Relaxed structures from a DFT study of an adlayer of CHC on Sc/Si-terminated ScSi(010) (axes c < a < b)

They can include metastable forms and reference structures, such as a clean host or a free molecule. Learned potentials proposed many of the starting structures, and made any amorphous part.

A slab (C16H8Sc32Si32), relaxed in rev-vdW-DF2 with the first 32 atoms held:
88
Lattice="10.8048 0 0 -0.896 10.7675 0 0 0 27.5" pbc="T T F"
Sc 0.619 0.673 6
Sc 6.022 0.673 6
Sc 3.096 3.365 6
Sc 8.499 3.365 6
Sc 0.171 6.057 6
Sc 5.574 6.057 6
Sc 2.648 8.749 6
Sc 8.051 8.749 6
Si 3.321 0.673 6.562
Si 8.723 0.673 6.562
Si 0.395 3.365 6.562
Si 5.798 3.365 6.562
Si 2.873 6.057 6.562
Si 8.275 6.057 6.562
Si -0.053 8.749 6.562
Si 5.35 8.749 6.562
Si 4.559 2.019 8.182
Si 9.961 2.019 8.182
Si 1.634 4.711 8.182
Si 7.036 4.711 8.182
Si 4.111 7.403 8.182
Si 9.514 7.403 8.182
Si 1.186 10.095 8.182
Si 6.588 10.095 8.182
Sc 1.858 2.019 8.744
Sc 7.26 2.019 8.744
Sc 4.335 4.711 8.744
Sc 9.738 4.711 8.744
Sc 1.41 7.403 8.744
Sc 6.812 7.403 8.744
Sc 3.887 10.095 8.744
Sc 9.289 10.095 8.744
Sc 9.969 1.986 10.89
Sc 1.149 10.125 10.89
Sc 4.556 2.07 10.951
Sc 7.027 4.71 10.974
Sc 1.639 4.768 11.009
Sc 4.112 7.417 10.964
Sc 6.571 10.057 10.989
Sc 9.52 7.375 11.103
Si 1.89 2.092 11.423
Si 9.803 4.671 11.371
Si 1.403 7.408 11.382
Si 3.888 10.18 11.425
Si 7.23 1.949 11.486
Si 6.851 7.391 11.503
Si 9.258 10.041 11.547
Si 4.327 4.708 11.554
Si 0.626 0.755 12.83
Si 8.569 3.35 12.765
Si 2.593 8.823 12.76
Si 5.539 6.16 13.001
Si 5.967 0.681 13.065
Si 3.03 3.373 13.065
Si 0.267 6.012 13.124
Si 7.822 8.879 13.201
C 9.776 7.113 13.641
Sc 3.351 0.637 13.913
Sc 4.982 8.87 14.012
Sc 8.74 0.862 14.072
Sc 0.305 3.264 14.133
Sc 5.654 3.272 14.117
Sc 8.067 5.528 14.143
Sc 0.051 9.155 14.108
Sc 3.038 5.923 14.424
C 8.832 7.852 14.392
C 8.969 3.263 14.648
C 2.576 9.259 14.626
C 0.404 0.997 14.705
C 5.949 5.637 14.863
C 7.674 3.095 15.169
C 2.895 8.075 15.298
C 4.839 5.229 15.548
H 8.73 7.906 15.492
C 6.737 10.197 15.488
C -0.678 10.694 15.533
C 4.504 1.969 15.596
C 1.45 4.849 15.711
C 6.088 9.404 16.197
C 3.91 1.172 16.338
H 7.582 2.936 16.266
C 0.608 4.301 16.439
H 2.782 8.088 16.406
H 10.743 0.069 16.59
H 4.947 4.823 16.569
H 5.614 8.816 16.965
H 3.452 0.533 17.072
H -0.065 3.884 17.167

A slab (C16H8Sc32Si32), relaxed in rev-vdW-DF2 with the first 32 atoms held:
88
Lattice="10.8048 0 0 -0.896 10.7675 0 0 0 27.5" pbc="T T F"
Sc 0.619 0.673 6
Sc 6.022 0.673 6
Sc 3.096 3.365 6
Sc 8.499 3.365 6
Sc 0.171 6.057 6
Sc 5.574 6.057 6
Sc 2.648 8.749 6
Sc 8.051 8.749 6
Si 3.321 0.673 6.562
Si 8.723 0.673 6.562
Si 0.395 3.365 6.562
Si 5.798 3.365 6.562
Si 2.873 6.057 6.562
Si 8.275 6.057 6.562
Si -0.053 8.749 6.562
Si 5.35 8.749 6.562
Si 4.559 2.019 8.182
Si 9.961 2.019 8.182
Si 1.634 4.711 8.182
Si 7.036 4.711 8.182
Si 4.111 7.403 8.182
Si 9.514 7.403 8.182
Si 1.186 10.095 8.182
Si 6.588 10.095 8.182
Sc 1.858 2.019 8.744
Sc 7.26 2.019 8.744
Sc 4.335 4.711 8.744
Sc 9.738 4.711 8.744
Sc 1.41 7.403 8.744
Sc 6.812 7.403 8.744
Sc 3.887 10.095 8.744
Sc 9.289 10.095 8.744
Sc 9.978 2.01 10.94
Sc 4.598 2.062 10.942
Sc 1.645 4.73 10.936
Sc 9.494 7.371 10.94
Sc 7.065 4.697 10.975
Sc 4.115 7.423 10.991
Sc 1.189 10.096 10.954
Sc 6.573 10.093 10.96
Si 7.288 2.019 11.517
Si 1.895 2.07 11.469
Si 4.365 4.741 11.478
Si 9.747 4.69 11.48
Si 1.358 7.392 11.465
Si 6.806 7.397 11.481
Si 9.231 10.056 11.451
Si 3.889 10.172 11.498
Si 0.671 0.598 12.898
Si 3.147 3.414 13.026
Si 0.167 6.025 13.039
Si 2.66 8.73 12.967
Si 6.06 0.689 13.078
Si 8.582 3.317 13.091
Si 5.603 6.052 13.058
Si 8.044 8.696 13.061
Sc 3.34 0.793 13.934
Sc 0.496 3.377 13.883
Sc 5.845 3.38 13.943
Sc 2.89 6.036 13.917
Sc 8.866 0.603 14
Sc 8.29 6.024 13.97
Sc -0.034 8.624 13.961
Sc 5.388 8.763 13.98
C 0.445 1.126 14.627
C 2.188 9.355 14.592
C 4.112 7.205 15.449
C 9.37 7.348 15.45
C 10.306 1.458 15.505
C 4.607 2.235 15.491
C 7.008 4.574 15.492
C 1.649 4.889 15.46
C 1.279 9.617 15.504
C 6.497 10.067 15.466
C 7.981 0.019 16.295
C 3.892 1.631 16.306
C 0.914 4.304 16.27
C 4.775 7.805 16.308
C 9.975 8.051 16.284
C 7.608 5.226 16.36
H 10.416 1.818 16.531
H 1.307 10.089 16.485
H 3.362 1.203 17.136
H 0.337 3.903 17.082
H 5.296 8.254 17.132
H 8.33 0.54 17.167
H 8.054 5.743 17.189
H -0.464 8.502 17.188

A slab (C18H9Sc32Si32), relaxed in rev-vdW-DF2 with the first 32 atoms held:
91
Lattice="10.8048 0 0 -0.896 10.7675 0 0 0 27.5" pbc="T T F"
Sc 0.619 0.673 6
Sc 6.022 0.673 6
Sc 3.096 3.365 6
Sc 8.499 3.365 6
Sc 0.171 6.057 6
Sc 5.574 6.057 6
Sc 2.648 8.749 6
Sc 8.051 8.749 6
Si 3.321 0.673 6.562
Si 8.723 0.673 6.562
Si 0.395 3.365 6.562
Si 5.798 3.365 6.562
Si 2.873 6.057 6.562
Si 8.275 6.057 6.562
Si -0.053 8.749 6.562
Si 5.35 8.749 6.562
Si 4.559 2.019 8.182
Si 9.961 2.019 8.182
Si 1.634 4.711 8.182
Si 7.036 4.711 8.182
Si 4.111 7.403 8.182
Si 9.514 7.403 8.182
Si 1.186 10.095 8.182
Si 6.588 10.095 8.182
Sc 1.858 2.019 8.744
Sc 7.26 2.019 8.744
Sc 4.335 4.711 8.744
Sc 9.738 4.711 8.744
Sc 1.41 7.403 8.744
Sc 6.812 7.403 8.744
Sc 3.887 10.095 8.744
Sc 9.289 10.095 8.744
Sc 4.541 1.988 10.945
Sc 9.963 2.032 10.913
Sc 7.039 4.722 10.921
Sc 6.554 10.061 10.936
Sc 1.678 4.751 10.963
Sc 4.101 7.371 10.986
Sc 9.518 7.431 10.963
Sc 1.166 10.098 10.978
Si 6.858 7.399 11.45
Si 3.847 10.053 11.444
Si 7.226 1.974 11.462
Si 1.869 2.091 11.46
Si 4.362 4.64 11.506
Si 9.814 4.757 11.482
Si 1.402 7.415 11.493
Si 9.245 10.107 11.533
Si 8.492 3.406 12.826
Si 0.658 0.75 12.921
Si 5.942 0.603 12.983
Si 5.571 6.075 12.984
Si 3.1 3.332 13.079
Si 0.168 6.136 13.086
Si 7.976 8.748 13.066
Si 2.619 8.771 13.052
Sc 8.56 0.704 13.917
Sc 3.367 0.665 13.995
Sc 0.286 3.271 14.038
Sc 2.816 6.014 13.985
Sc 8.311 6.185 14.031
Sc 5.285 8.777 13.959
Sc 6.012 3.115 14.139
Sc -0.161 8.941 14.158
C 8.773 3.075 14.645
C 6.058 5.4 14.594
C 0.058 1.148 14.781
C 9.483 10.759 15.254
C 7.795 2.502 15.408
C 4.128 7.489 15.444
C 6.552 10.196 15.434
C 1.691 4.724 15.502
C 1.586 9.955 15.491
C 4.652 2.016 15.571
C 6.911 5.231 15.562
C 9.578 7.539 15.566
C 1.101 3.983 16.307
C 3.543 6.806 16.3
C 1.192 9.143 16.343
C 5.976 9.529 16.309
H 9.128 10.531 16.266
C 3.948 1.445 16.416
C 8.971 6.829 16.391
H 7.926 2.244 16.47
H 6.893 4.747 16.538
H 0.663 3.392 17.091
H 3.11 6.28 17.129
H 0.899 8.477 17.131
H 3.407 0.989 17.222
H 5.529 9.034 17.15
H 8.589 6.367 17.282

A slab (C18H9Sc32Si32), relaxed in rev-vdW-DF2 with the first 32 atoms held:
91
Lattice="10.8048 0 0 -0.896 10.7675 0 0 0 27.5" pbc="T T F"
Sc 0.619 0.673 6
Sc 6.022 0.673 6
Sc 3.096 3.365 6
Sc 8.499 3.365 6
Sc 0.171 6.057 6
Sc 5.574 6.057 6
Sc 2.648 8.749 6
Sc 8.051 8.749 6
Si 3.321 0.673 6.562
Si 8.723 0.673 6.562
Si 0.395 3.365 6.562
Si 5.798 3.365 6.562
Si 2.873 6.057 6.562
Si 8.275 6.057 6.562
Si -0.053 8.749 6.562
Si 5.35 8.749 6.562
Si 4.559 2.019 8.182
Si 9.961 2.019 8.182
Si 1.634 4.711 8.182
Si 7.036 4.711 8.182
Si 4.111 7.403 8.182
Si 9.514 7.403 8.182
Si 1.186 10.095 8.182
Si 6.588 10.095 8.182
Sc 1.858 2.019 8.744
Sc 7.26 2.019 8.744
Sc 4.335 4.711 8.744
Sc 9.738 4.711 8.744
Sc 1.41 7.403 8.744
Sc 6.812 7.403 8.744
Sc 3.887 10.095 8.744
Sc 9.289 10.095 8.744
Sc 9.945 1.996 10.874
Sc 7.01 4.717 10.898
Sc 9.546 7.341 10.962
Sc 4.047 7.413 10.988
Sc 1.195 10.048 10.991
Sc 6.596 10.127 10.972
Sc 4.561 1.984 11.097
Sc 1.604 4.724 11.092
Si 7.245 2.027 11.374
Si 9.719 4.678 11.369
Si 6.838 7.467 11.381
Si 9.268 10.016 11.412
Si 1.875 2.066 11.455
Si 4.278 4.677 11.466
Si 1.367 7.399 11.525
Si 3.881 10.074 11.521
Si 0.587 0.671 12.753
Si 8.421 3.492 12.832
Si 5.649 6.067 12.76
Si 8.072 8.721 12.988
Si -0.017 5.979 13.084
Si 3.339 3.24 13.259
Si 2.594 8.724 13.251
C 4.324 10.718 13.325
Si 6.634 1.041 13.385
C 1.335 4.831 13.448
Sc 3.209 6.054 13.803
Sc 5.507 8.618 13.864
Sc 0.045 3.023 13.981
Sc 8.103 6.178 14.005
Sc 2.884 0.682 14.099
Sc -0.196 8.631 14.094
Sc 5.957 3.708 14.251
C 3.64 9.912 14.298
Sc 9.161 0.343 14.358
C 2.142 4.116 14.387
C 8.64 2.727 14.52
C 0.584 1.014 14.648
C 5.588 6.402 14.626
C 7.457 1.939 14.818
C 1.948 7.795 14.797
C -0.162 10.519 15.287
H 3.808 9.998 15.384
C 4.456 2.484 15.496
H 2.094 4.075 15.49
C 6.259 5.515 15.475
C 9.51 7.297 15.615
C 6.944 9.774 15.664
H 7.227 1.595 15.839
C 1.548 7.271 15.845
C 3.744 1.733 16.194
C 6.176 9.05 16.317
C 8.927 6.541 16.409
H -0.146 10.543 16.397
H 6.272 5.698 16.561
H 1.218 6.818 16.761
H 3.272 1.221 17.018
H 5.605 8.435 16.99
H 8.481 5.975 17.205

A slab (C18H9Sc32Si32), relaxed in rev-vdW-DF2 with the first 32 atoms held:
91
Lattice="10.8048 0 0 -0.896 10.7675 0 0 0 27.5" pbc="T T F"
Sc 0.619 0.673 6
Sc 6.022 0.673 6
Sc 3.096 3.365 6
Sc 8.499 3.365 6
Sc 0.171 6.057 6
Sc 5.574 6.057 6
Sc 2.648 8.749 6
Sc 8.051 8.749 6
Si 3.321 0.673 6.562
Si 8.723 0.673 6.562
Si 0.395 3.365 6.562
Si 5.798 3.365 6.562
Si 2.873 6.057 6.562
Si 8.275 6.057 6.562
Si -0.053 8.749 6.562
Si 5.35 8.749 6.562
Si 4.559 2.019 8.182
Si 9.961 2.019 8.182
Si 1.634 4.711 8.182
Si 7.036 4.711 8.182
Si 4.111 7.403 8.182
Si 9.514 7.403 8.182
Si 1.186 10.095 8.182
Si 6.588 10.095 8.182
Sc 1.858 2.019 8.744
Sc 7.26 2.019 8.744
Sc 4.335 4.711 8.744
Sc 9.738 4.711 8.744
Sc 1.41 7.403 8.744
Sc 6.812 7.403 8.744
Sc 3.887 10.095 8.744
Sc 9.289 10.095 8.744
Sc 9.925 2.004 10.911
Sc 7.023 4.707 10.919
Sc 4.566 2.013 10.997
Sc 9.58 7.346 11.011
Sc 4.067 7.423 10.959
Sc 1.212 10.046 10.976
Sc 6.599 10.137 10.971
Sc 1.616 4.734 11.112
Si 7.223 2.02 11.406
Si 4.285 4.692 11.44
Si 1.402 7.41 11.364
Si 6.849 7.446 11.371
Si 9.271 10.015 11.383
Si 1.872 2.038 11.501
Si 9.755 4.718 11.481
Si 3.887 10.086 11.584
Si 0.585 0.578 12.81
Si 5.612 6.084 12.756
Si 8.415 3.501 12.877
Si 8.046 8.73 12.951
Si 3.263 3.31 13.145
Si 0.184 6.259 13.209
Si 2.495 8.615 13.236
Si 6.625 0.974 13.427
C 4.34 10.6 13.433
C 1.31 4.87 13.465
Sc 3.119 0.765 13.945
Sc 0.116 3.048 13.872
Sc 8.097 6.147 13.943
Sc 5.543 8.593 13.902
Sc 3.27 6.154 14.15
Sc 5.888 3.646 14.208
Sc -0.355 8.807 14.191
C 3.581 9.757 14.321
Sc 9.165 0.285 14.439
C 2.133 4.134 14.383
C 8.772 2.598 14.464
C 1.506 7.61 14.549
C 0.874 0.555 14.646
C 5.678 6.384 14.624
C 7.506 1.935 14.792
C 6.288 5.431 15.445
H 3.666 9.799 15.42
C 4.472 2.403 15.516
H 2.173 4.169 15.487
C 9.481 7.253 15.575
C 2.005 7.05 15.677
C 6.822 9.757 15.677
C -0.656 10.637 15.651
H 7.276 1.623 15.826
C 3.726 1.671 16.193
C 9.049 6.352 16.312
C 6.115 9.018 16.377
H 6.329 5.602 16.533
H 1.398 6.868 16.577
H -0.332 10.705 16.701
H 3.181 1.146 16.961
H 8.719 5.648 17.054
H 5.566 8.388 17.055

A slab (C18H9Sc32Si32), relaxed in rev-vdW-DF2 with the first 32 atoms held:
91
Lattice="10.8048 0 0 -0.896 10.7675 0 0 0 27.5" pbc="T T F"
Sc 0.619 0.673 6
Sc 6.022 0.673 6
Sc 3.096 3.365 6
Sc 8.499 3.365 6
Sc 0.171 6.057 6
Sc 5.574 6.057 6
Sc 2.648 8.749 6
Sc 8.051 8.749 6
Si 3.321 0.673 6.562
Si 8.723 0.673 6.562
Si 0.395 3.365 6.562
Si 5.798 3.365 6.562
Si 2.873 6.057 6.562
Si 8.275 6.057 6.562
Si -0.053 8.749 6.562
Si 5.35 8.749 6.562
Si 4.559 2.019 8.182
Si 9.961 2.019 8.182
Si 1.634 4.711 8.182
Si 7.036 4.711 8.182
Si 4.111 7.403 8.182
Si 9.514 7.403 8.182
Si 1.186 10.095 8.182
Si 6.588 10.095 8.182
Sc 1.858 2.019 8.744
Sc 7.26 2.019 8.744
Sc 4.335 4.711 8.744
Sc 9.738 4.711 8.744
Sc 1.41 7.403 8.744
Sc 6.812 7.403 8.744
Sc 3.887 10.095 8.744
Sc 9.289 10.095 8.744
Sc 9.957 2.034 10.869
Sc 7.005 4.726 10.894
Sc 4.062 7.365 10.973
Sc 9.545 7.392 10.974
Sc 1.184 10.082 10.988
Sc 6.585 10.123 10.954
Sc 4.554 1.931 11.109
Sc 1.601 4.792 11.085
Si 7.246 2.009 11.38
Si 9.719 4.748 11.425
Si 1.356 7.444 11.394
Si 6.843 7.465 11.362
Si 9.258 10.066 11.417
Si 1.888 2.093 11.482
Si 3.892 10.009 11.5
Si 4.313 4.596 11.596
Si 0.574 0.722 12.765
Si 8.414 3.477 12.798
Si 5.649 6.113 12.781
Si 8.042 8.767 12.959
Si 0.056 6.155 13.108
C 1.361 4.902 13.345
Si 2.495 8.617 13.262
C 4.243 10.696 13.292
Si 6.506 1.092 13.4
Si 3.361 3.228 13.477
Sc 5.518 8.677 13.848
Sc 0.011 3.122 13.962
Sc 8.15 6.23 13.972
Sc 2.838 0.656 14.224
Sc 3.315 6.168 14.156
Sc -0.309 8.76 14.222
C 3.566 9.839 14.24
Sc 9.081 0.464 14.264
Sc 6.098 3.851 14.282
C 2.07 4.225 14.367
C 8.546 2.805 14.519
C 0.515 1.091 14.648
C 5.704 6.485 14.637
C 1.629 7.684 14.676
C 7.381 1.982 14.822
C 4.287 2.553 15.003
H 3.693 9.928 15.333
C -0.273 10.665 15.395
H 1.91 4.248 15.464
C 6.332 5.613 15.527
C 9.471 7.286 15.65
C 6.922 9.878 15.605
C 2.072 7.011 15.735
H 7.155 1.644 15.846
C 3.933 1.695 15.912
C 6.162 9.177 16.29
C 9.028 6.433 16.431
H 0.574 0.009 16.495
H 6.383 5.858 16.598
H 1.534 6.862 16.681
H 4.229 1.543 16.953
H 5.586 8.578 16.975
H 8.693 5.754 17.193

A slab (C20H10Sc32Si32), relaxed in rev-vdW-DF2 with the first 32 atoms held:
94
Lattice="10.8048 0 0 -0.896 10.7675 0 0 0 27.5" pbc="T T F"
Sc 0.619 0.673 6
Sc 6.022 0.673 6
Sc 3.096 3.365 6
Sc 8.499 3.365 6
Sc 0.171 6.057 6
Sc 5.574 6.057 6
Sc 2.648 8.749 6
Sc 8.051 8.749 6
Si 3.321 0.673 6.562
Si 8.723 0.673 6.562
Si 0.395 3.365 6.562
Si 5.798 3.365 6.562
Si 2.873 6.057 6.562
Si 8.275 6.057 6.562
Si -0.053 8.749 6.562
Si 5.35 8.749 6.562
Si 4.559 2.019 8.182
Si 9.961 2.019 8.182
Si 1.634 4.711 8.182
Si 7.036 4.711 8.182
Si 4.111 7.403 8.182
Si 9.514 7.403 8.182
Si 1.186 10.095 8.182
Si 6.588 10.095 8.182
Sc 1.858 2.019 8.744
Sc 7.26 2.019 8.744
Sc 4.335 4.711 8.744
Sc 9.738 4.711 8.744
Sc 1.41 7.403 8.744
Sc 6.812 7.403 8.744
Sc 3.887 10.095 8.744
Sc 9.289 10.095 8.744
Sc 9.962 2.008 10.841
Sc 7.052 4.713 10.948
Sc 6.567 10.025 10.935
Sc 4.551 2.017 10.963
Sc 1.665 4.841 11.005
Sc 1.216 10.138 11.016
Sc 4.081 7.422 11.101
Sc 9.514 7.363 11.081
Si 7.262 1.993 11.444
Si 1.881 2.159 11.426
Si 9.841 4.66 11.351
Si 3.878 10.081 11.368
Si 4.351 4.692 11.452
Si 6.827 7.382 11.459
Si 1.433 7.494 11.523
Si 9.253 10.06 11.505
Si 6.09 0.564 12.838
Si 0.565 0.841 12.756
Si 8.584 3.358 12.761
Si 5.563 6.024 12.974
Si 3.123 3.418 13.057
Si 0.202 5.999 13.072
Si 7.844 8.855 13.133
Si 2.629 8.949 13.291
C 9.553 6.975 13.465
Sc -0.23 9.034 13.847
Sc 8.92 0.839 14.088
Sc 0.317 3.359 14.062
Sc 2.823 1.039 14.302
Sc 7.909 5.361 14.304
C 8.688 7.696 14.338
Sc 5.332 8.939 14.278
C 5.151 0.479 14.411
Sc 3.078 5.982 14.382
C 0.484 1.198 14.641
Sc 5.583 2.717 14.591
C 8.978 3.213 14.64
C 5.395 5.237 14.66
C 1.705 8.03 14.657
C 3.457 10.127 14.685
C 7.773 2.814 15.246
C -0.55 10.734 15.302
H 8.753 7.831 15.435
C 7.068 10.188 15.576
C 1.59 4.825 15.693
C 6.249 5 15.674
C 1.118 7.644 15.68
H 2.989 10.009 15.684
C 4.411 7.583 15.841
C 3.974 2.295 16.107
H 0.207 -0.001 16.402
H 7.801 2.67 16.351
C 0.74 4.256 16.398
C 6.613 9.421 16.443
H 0.653 7.259 16.567
C 3.03 1.799 16.741
H 5.932 4.622 16.658
C 3.87 6.963 16.765
H 0.076 3.798 17.108
H 6.283 8.843 17.285
H 2.227 1.509 17.394
H 3.462 6.437 17.608

A slab (C20H10Sc32Si32), relaxed in rev-vdW-DF2 with the first 32 atoms held:
94
Lattice="10.8048 0 0 -0.896 10.7675 0 0 0 27.5" pbc="T T F"
Sc 0.619 0.673 6
Sc 6.022 0.673 6
Sc 3.096 3.365 6
Sc 8.499 3.365 6
Sc 0.171 6.057 6
Sc 5.574 6.057 6
Sc 2.648 8.749 6
Sc 8.051 8.749 6
Si 3.321 0.673 6.562
Si 8.723 0.673 6.562
Si 0.395 3.365 6.562
Si 5.798 3.365 6.562
Si 2.873 6.057 6.562
Si 8.275 6.057 6.562
Si -0.053 8.749 6.562
Si 5.35 8.749 6.562
Si 4.559 2.019 8.182
Si 9.961 2.019 8.182
Si 1.634 4.711 8.182
Si 7.036 4.711 8.182
Si 4.111 7.403 8.182
Si 9.514 7.403 8.182
Si 1.186 10.095 8.182
Si 6.588 10.095 8.182
Sc 1.858 2.019 8.744
Sc 7.26 2.019 8.744
Sc 4.335 4.711 8.744
Sc 9.738 4.711 8.744
Sc 1.41 7.403 8.744
Sc 6.812 7.403 8.744
Sc 3.887 10.095 8.744
Sc 9.289 10.095 8.744
Sc 9.946 1.982 10.906
Sc 6.984 4.763 10.905
Sc 1.192 10.099 10.943
Sc 4.558 2.021 10.965
Sc 1.624 4.74 10.97
Sc 4.128 7.394 11.003
Sc 9.522 7.367 11.048
Sc 6.551 10.118 10.961
Si 9.726 4.619 11.341
Si 1.891 2.054 11.441
Si 9.282 10.009 11.444
Si 4.353 4.707 11.543
Si 6.821 7.439 11.45
Si 3.877 10.078 11.465
Si 7.258 2.042 11.589
Si 1.462 7.416 11.551
Si 0.535 0.728 12.822
Si 8.341 3.742 13.032
Si 0.125 5.925 12.985
Si 5.963 0.635 13.061
Si 3.016 3.454 13.065
Si 5.69 6.089 13.099
Si 2.655 8.83 13.113
Si 7.88 8.963 13.104
C 9.54 6.928 13.49
C 6.971 4.919 13.839
Sc 3.193 0.743 13.931
Sc 8.693 0.964 13.938
Sc 5.581 3.107 13.948
Sc 0.411 3.121 14.039
Sc 5.277 8.753 13.985
Sc 0.043 9.046 14.014
C 8.756 7.768 14.239
Sc 2.509 6.124 14.28
C 0.785 0.883 14.686
C 9.072 3.229 14.676
C 7.131 4.648 15.25
H 8.435 7.634 15.303
Sc 9.711 5.64 15.421
C 6.994 10.166 15.365
C 0.561 10.733 15.448
C 1.042 7.289 15.497
C 4.427 7.294 15.523
C 4.615 1.881 15.58
C 8.109 3.705 15.658
C 1.379 4.647 15.678
H 6.499 5.144 15.998
C 6.531 9.354 16.185
C 0.286 7.933 16.259
C 4.128 1.073 16.383
C 3.936 6.503 16.35
H 1.561 0.078 16.535
C 0.643 4.031 16.483
H 8.172 3.432 16.717
H 6.242 8.712 16.999
H -0.216 8.359 17.111
H 3.789 0.413 17.159
H 3.575 5.902 17.166
H 0.226 3.477 17.308
C 8.903 6.242 17.381
C 8.434 6.526 18.482
H 8.031 6.761 19.448

A slab (C20H10Sc32Si32), relaxed in rev-vdW-DF2 with the first 32 atoms held:
94
Lattice="10.8048 0 0 -0.896 10.7675 0 0 0 27.5" pbc="T T F"
Sc 0.619 0.673 6
Sc 6.022 0.673 6
Sc 3.096 3.365 6
Sc 8.499 3.365 6
Sc 0.171 6.057 6
Sc 5.574 6.057 6
Sc 2.648 8.749 6
Sc 8.051 8.749 6
Si 3.321 0.673 6.562
Si 8.723 0.673 6.562
Si 0.395 3.365 6.562
Si 5.798 3.365 6.562
Si 2.873 6.057 6.562
Si 8.275 6.057 6.562
Si -0.053 8.749 6.562
Si 5.35 8.749 6.562
Si 4.559 2.019 8.182
Si 9.961 2.019 8.182
Si 1.634 4.711 8.182
Si 7.036 4.711 8.182
Si 4.111 7.403 8.182
Si 9.514 7.403 8.182
Si 1.186 10.095 8.182
Si 6.588 10.095 8.182
Sc 1.858 2.019 8.744
Sc 7.26 2.019 8.744
Sc 4.335 4.711 8.744
Sc 9.738 4.711 8.744
Sc 1.41 7.403 8.744
Sc 6.812 7.403 8.744
Sc 3.887 10.095 8.744
Sc 9.289 10.095 8.744
Sc 9.952 2.035 10.878
Sc 9.498 7.384 10.944
Sc 6.579 10.03 10.895
Sc 4.557 2.009 10.966
Sc 7.041 4.721 10.952
Sc 1.676 4.806 10.955
Sc 1.21 10.113 11.018
Sc 4.057 7.409 11.1
Si 1.873 2.143 11.447
Si 9.802 4.704 11.431
Si 3.878 10.067 11.361
Si 7.283 2.034 11.491
Si 4.36 4.683 11.466
Si 6.816 7.371 11.454
Si 9.251 10.059 11.482
Si 1.378 7.452 11.587
Si 6.131 0.527 12.812
Si 0.597 0.767 12.768
Si 8.535 3.422 12.91
Si 0.093 6.046 13.023
Si 5.533 6.05 13.035
Si 7.946 8.727 13.005
Si 3.115 3.408 13.065
Si 2.605 8.986 13.315
Sc 8.893 0.641 14.027
Sc 0.319 3.345 14.021
Sc 8.231 6.09 13.962
Sc 2.789 6.049 14.135
Sc -0.376 8.796 14.062
Sc 5.388 8.859 14.189
Sc 2.848 1.054 14.329
C 5.191 0.489 14.387
C 6.01 5.114 14.536
C 0.496 1.143 14.635
Sc 5.808 2.659 14.614
C 9.017 2.973 14.733
C 1.721 8.111 14.734
C 3.504 10.138 14.669
C -0.684 10.699 15.279
C 7.963 2.379 15.388
C 6.899 4.987 15.475
C 9.35 7.45 15.527
C 1.536 4.826 15.588
C 4.481 7.349 15.599
C 6.958 10.097 15.563
H 3.09 10.007 15.691
C 1.254 7.645 15.786
C 4.124 2.356 16.076
H 8.081 2.071 16.447
C 0.763 4.224 16.351
C 4.011 6.509 16.382
C 8.74 6.754 16.36
C 6.44 9.398 16.448
H -0.863 10.719 16.373
H 6.954 4.519 16.456
C 3.146 1.905 16.698
H 0.905 7.232 16.711
H 0.137 3.762 17.092
H 3.699 5.81 17.137
H 8.333 6.317 17.253
H 6.057 8.858 17.293
H 2.326 1.674 17.355

A slab (C20H10Sc32Si32), relaxed in rev-vdW-DF2 with the first 32 atoms held:
94
Lattice="10.8048 0 0 -0.896 10.7675 0 0 0 27.5" pbc="T T F"
Sc 0.619 0.673 6
Sc 6.022 0.673 6
Sc 3.096 3.365 6
Sc 8.499 3.365 6
Sc 0.171 6.057 6
Sc 5.574 6.057 6
Sc 2.648 8.749 6
Sc 8.051 8.749 6
Si 3.321 0.673 6.562
Si 8.723 0.673 6.562
Si 0.395 3.365 6.562
Si 5.798 3.365 6.562
Si 2.873 6.057 6.562
Si 8.275 6.057 6.562
Si -0.053 8.749 6.562
Si 5.35 8.749 6.562
Si 4.559 2.019 8.182
Si 9.961 2.019 8.182
Si 1.634 4.711 8.182
Si 7.036 4.711 8.182
Si 4.111 7.403 8.182
Si 9.514 7.403 8.182
Si 1.186 10.095 8.182
Si 6.588 10.095 8.182
Sc 1.858 2.019 8.744
Sc 7.26 2.019 8.744
Sc 4.335 4.711 8.744
Sc 9.738 4.711 8.744
Sc 1.41 7.403 8.744
Sc 6.812 7.403 8.744
Sc 3.887 10.095 8.744
Sc 9.289 10.095 8.744
Sc 4.561 2.023 10.947
Sc 9.957 1.983 10.884
Sc 1.172 10.107 10.926
Sc 6.54 10.069 10.948
Sc 7.052 4.729 10.977
Sc 1.663 4.783 11.007
Sc 4.065 7.43 10.983
Sc 9.52 7.349 11.088
Si 9.834 4.64 11.333
Si 3.858 10.105 11.436
Si 7.257 1.965 11.506
Si 1.9 2.076 11.451
Si 4.369 4.678 11.495
Si 6.82 7.415 11.457
Si 9.269 10.013 11.465
Si 1.433 7.437 11.575
Si 0.526 0.751 12.82
Si 8.557 3.441 12.817
Si 5.934 0.646 13.008
Si 5.492 6.154 12.999
Si 3.071 3.43 13.053
Si 0.11 5.915 13.145
Si 2.613 8.914 13.088
Si 7.868 8.889 13.091
C 9.47 6.938 13.475
Sc 3.223 0.82 13.929
Sc 8.642 0.854 13.904
Sc 5.858 3.157 14.014
Sc 5.254 8.88 13.989
Sc 0.019 9.055 14.04
Sc 0.397 3.206 14.104
Sc 2.622 6.259 14.281
C 8.721 7.771 14.298
C 5.839 5.493 14.644
C 0.823 0.889 14.656
C 9.083 3.054 14.656
Sc 8.435 5.286 14.873
C 7.798 2.769 15.197
C 1.078 7.367 15.429
H 8.541 7.715 15.392
C 6.906 10.159 15.401
C 4.701 1.895 15.531
C 0.511 10.745 15.473
C 1.775 4.624 15.64
C 4.211 7.715 15.601
C 6.177 4.953 15.736
C 0.365 7.999 16.23
C 4.181 1.098 16.326
H 7.745 2.51 16.271
C 6.458 9.388 16.267
C 1.179 3.853 16.409
H 1.585 0.133 16.544
C 3.618 7.107 16.502
H 6.134 4.746 16.794
C 8.805 5.62 17.001
H 3.822 0.448 17.103
H -0.155 8.374 17.093
H 6.137 8.795 17.102
H 0.674 3.279 17.166
H 3.151 6.626 17.342
C 8.931 5.781 18.215
H 9.06 5.919 19.271
